Relaxed structures from a DFT study of AlH3Cl adsorbed on Ru(0001)

They can include metastable forms and reference structures, such as a clean host or a free molecule. Learned potentials proposed many of the starting structures, and made any amorphous part.

A slab (AlClH3Ru64), relaxed in rev-vdW-DF2 with the first 32 atoms held:
69
Lattice="10.8425 0 0 -5.4212 9.3898 0 0 0 22.5" pbc="T T F"
Ru 0 1.565 6
Ru 2.711 1.565 6
Ru 5.421 1.565 6
Ru 8.132 1.565 6
Ru -1.355 3.912 6
Ru 1.355 3.912 6
Ru 4.066 3.912 6
Ru 6.777 3.912 6
Ru -2.711 6.26 6
Ru 0 6.26 6
Ru 2.711 6.26 6
Ru 5.421 6.26 6
Ru -4.066 8.607 6
Ru -1.355 8.607 6
Ru 1.355 8.607 6
Ru 4.066 8.607 6
Ru 1.355 0.783 8.138
Ru 4.066 0.783 8.138
Ru 6.777 0.783 8.138
Ru 9.487 0.783 8.138
Ru 0 3.13 8.138
Ru 2.711 3.13 8.138
Ru 5.421 3.13 8.138
Ru 8.132 3.13 8.138
Ru -1.355 5.477 8.138
Ru 1.355 5.477 8.138
Ru 4.066 5.477 8.138
Ru 6.777 5.477 8.138
Ru -2.711 7.825 8.138
Ru 0 7.825 8.138
Ru 2.711 7.825 8.138
Ru 5.421 7.825 8.138
Ru 0.009 1.562 10.278
Ru 2.716 1.562 10.279
Ru 5.42 1.562 10.259
Ru 8.148 1.561 10.259
Ru -1.353 3.911 10.284
Ru 1.363 3.906 10.278
Ru 4.078 3.911 10.285
Ru 6.784 3.904 10.264
Ru 0.012 6.248 10.259
Ru 2.712 6.249 10.261
Ru -2.7 6.258 10.264
Ru 5.425 6.258 10.264
Ru -4.059 8.598 10.285
Ru -1.353 8.61 10.259
Ru 1.361 8.604 10.25
Ru 4.076 8.611 10.261
Ru 1.359 0.774 12.332
Ru 4.043 0.795 12.328
Ru 9.52 0.799 12.328
Ru 0 3.13 12.332
Ru 2.72 3.131 12.332
Ru 5.414 3.14 12.329
Ru 8.146 3.143 12.33
Ru 1.358 5.441 12.328
Ru -1.359 5.458 12.33
Ru 4.075 5.461 12.329
Ru 6.778 5.476 12.329
Ru -2.723 7.826 12.329
Ru 5.44 7.825 12.329
Ru 6.781 0.845 12.382
Ru -0.052 7.79 12.382
Ru 2.769 7.791 12.38
H 6.779 1.101 14.043
H -0.275 7.664 14.043
H 2.987 7.665 14.042
Al 1.357 8.607 14.326
Cl 1.351 8.611 16.432

A slab (AlClH3Ru64), relaxed in rev-vdW-DF2 with the first 32 atoms held:
69
Lattice="10.8425 0 0 -5.4212 9.3898 0 0 0 22.5" pbc="T T F"
Ru 0 1.565 6
Ru 2.711 1.565 6
Ru 5.421 1.565 6
Ru 8.132 1.565 6
Ru -1.355 3.912 6
Ru 1.355 3.912 6
Ru 4.066 3.912 6
Ru 6.777 3.912 6
Ru -2.711 6.26 6
Ru 0 6.26 6
Ru 2.711 6.26 6
Ru 5.421 6.26 6
Ru -4.066 8.607 6
Ru -1.355 8.607 6
Ru 1.355 8.607 6
Ru 4.066 8.607 6
Ru 1.355 0.783 8.138
Ru 4.066 0.783 8.138
Ru 6.777 0.783 8.138
Ru 9.487 0.783 8.138
Ru 0 3.13 8.138
Ru 2.711 3.13 8.138
Ru 5.421 3.13 8.138
Ru 8.132 3.13 8.138
Ru -1.355 5.477 8.138
Ru 1.355 5.477 8.138
Ru 4.066 5.477 8.138
Ru 6.777 5.477 8.138
Ru -2.711 7.825 8.138
Ru 0 7.825 8.138
Ru 2.711 7.825 8.138
Ru 5.421 7.825 8.138
Ru 0 1.558 10.255
Ru 2.724 1.557 10.253
Ru 5.422 1.559 10.273
Ru 8.145 1.559 10.273
Ru -1.358 3.914 10.252
Ru 1.362 3.916 10.255
Ru 4.082 3.914 10.253
Ru 6.783 3.903 10.284
Ru -2.699 6.259 10.284
Ru 0.012 6.251 10.273
Ru 2.714 6.25 10.271
Ru 5.425 6.258 10.284
Ru -4.06 8.593 10.252
Ru -1.35 8.61 10.273
Ru 1.362 8.604 10.27
Ru 4.076 8.609 10.271
Ru 4.101 0.762 12.333
Ru 6.779 0.785 12.331
Ru 9.46 0.76 12.334
Ru 5.441 3.124 12.328
Ru 8.118 3.126 12.329
Ru -1.359 5.491 12.329
Ru 1.361 5.512 12.334
Ru 4.077 5.495 12.33
Ru 6.782 5.474 12.332
Ru -2.696 7.81 12.328
Ru -0.001 7.822 12.331
Ru 2.716 7.822 12.33
Ru 5.412 7.806 12.33
Ru 1.359 0.727 12.374
Ru -0.041 3.153 12.374
Ru 2.76 3.154 12.375
H 1.357 0.477 14.04
H -0.265 3.275 14.039
H 2.98 3.275 14.042
Al 1.357 2.345 14.34
Cl 1.356 2.335 16.445
